Relaxed structures from a DFT study of these cases:
- the Σ11 (113)[1-10] symmetric tilt grain boundary in fcc Cu; pulled along its normal at 0 K with the lateral lattice held, 22-site bicrystal 2.5 Å across at its narrowest with boundaries 12 Å apart
- a perfect crystal of fcc Cu; pulled normal to (113) at 0 K with the lateral lattice held and no shear, in its smallest cell

They can include metastable forms, forms that only their symmetry keeps from distorting, and reference structures, such as a clean host or a free molecule. Many lattices were held, and may come from another functional. Learned potentials proposed many of the starting structures, and made any amorphous part.

A periodic cell (1 Cu atom), relaxed in PBEsol with the lattice held, which leaves a tensile stress of 24.5 GPa along z:
1
Lattice="-2.5238 0 0 1.2619 -0.3805 -2.9272 1.2619 -1.9024 1.4636" pbc="T T T"
Cu 0 0 0

A periodic cell (1 Cu atom), relaxed in PBEsol with the lattice held, which leaves a tensile stress of 24.2 GPa along z:
1
Lattice="-2.5238 0 0 1.2619 -0.3805 -2.9917 1.2619 -1.9024 1.4959" pbc="T T T"
Cu 0 0 0

A periodic cell (1 Cu atom), relaxed in PBEsol with the lattice held, which leaves a tensile stress of 24.6 GPa along z:
1
Lattice="-2.5238 0 0 1.2619 -0.3805 -2.8142 1.2619 -1.9024 1.4071" pbc="T T T"
Cu 0 0 0

A periodic cell (1 Cu atom), relaxed in RPBE with the lattice held, which leaves a tensile stress of 0.8 GPa along z:
1
Lattice="-2.6022 0 0 1.3011 -0.3923 -2.2192 1.3011 -1.9615 1.1096" pbc="T T T"
Cu 0 0 0

A periodic cell (1 Cu atom), relaxed in RPBE with the lattice held, which leaves a tensile stress of 5.3 GPa along z:
1
Lattice="-2.6022 0 0 1.3011 -0.3923 -2.2857 1.3011 -1.9615 1.1429" pbc="T T T"
Cu 0 0 0

A periodic cell (1 Cu atom), relaxed in RPBE with the lattice held, which leaves a tensile stress of 8.9 GPa along z:
1
Lattice="-2.6022 0 0 1.3011 -0.3923 -2.3523 1.3011 -1.9615 1.1762" pbc="T T T"
Cu 0 0 0

A periodic cell (1 Cu atom), relaxed in RPBE with the lattice held, which leaves a tensile stress of 11.8 GPa along z:
1
Lattice="-2.6022 0 0 1.3011 -0.3923 -2.4189 1.3011 -1.9615 1.2094" pbc="T T T"
Cu 0 0 0

A periodic cell (1 Cu atom), relaxed in RPBE with the lattice held, which leaves a tensile stress of 14.1 GPa along z:
1
Lattice="-2.6022 0 0 1.3011 -0.3923 -2.4855 1.3011 -1.9615 1.2427" pbc="T T T"
Cu 0 0 0

A periodic cell (1 Cu atom), relaxed in RPBE with the lattice held, which leaves a tensile stress of 15.7 GPa along z:
1
Lattice="-2.6022 0 0 1.3011 -0.3923 -2.552 1.3011 -1.9615 1.276" pbc="T T T"
Cu 0 0 0

A periodic cell (1 Cu atom), relaxed in RPBE with the lattice held, which leaves a tensile stress of 16.9 GPa along z:
1
Lattice="-2.6022 0 0 1.3011 -0.3923 -2.6186 1.3011 -1.9615 1.3093" pbc="T T T"
Cu 0 0 0

A periodic cell (1 Cu atom), relaxed in RPBE with the lattice held, which leaves a tensile stress of 17.6 GPa along z:
1
Lattice="-2.6022 0 0 1.3011 -0.3923 -2.6852 1.3011 -1.9615 1.3426" pbc="T T T"
Cu 0 0 0

A periodic cell (1 Cu atom), relaxed in RPBE with the lattice held, which leaves a tensile stress of 18.0 GPa along z:
1
Lattice="-2.6022 0 0 1.3011 -0.3923 -2.7518 1.3011 -1.9615 1.3759" pbc="T T T"
Cu 0 0 0

A periodic cell (1 Cu atom), relaxed in RPBE with the lattice held, which leaves a tensile stress of 18.1 GPa along z:
1
Lattice="-2.6022 0 0 1.3011 -0.3923 -2.8183 1.3011 -1.9615 1.4092" pbc="T T T"
Cu 0 0 0

A periodic cell (1 Cu atom), relaxed in RPBE with the lattice held, which leaves a tensile stress of 18.0 GPa along z:
1
Lattice="-2.6022 0 0 1.3011 -0.3923 -2.9515 1.3011 -1.9615 1.4757" pbc="T T T"
Cu 0 0 0

A periodic cell (1 Cu atom), relaxed in RPBE with the lattice held, which leaves a tensile stress of 17.9 GPa along z:
1
Lattice="-2.6022 0 0 1.3011 -0.3923 -3.0181 1.3011 -1.9615 1.509" pbc="T T T"
Cu 0 0 0

A periodic cell (1 Cu atom), relaxed in RPBE with the lattice held, which leaves a tensile stress of 18.1 GPa along z:
1
Lattice="-2.6022 0 0 1.3011 -0.3923 -2.8683 1.3011 -1.9615 1.4341" pbc="T T T"
Cu 0 0 0
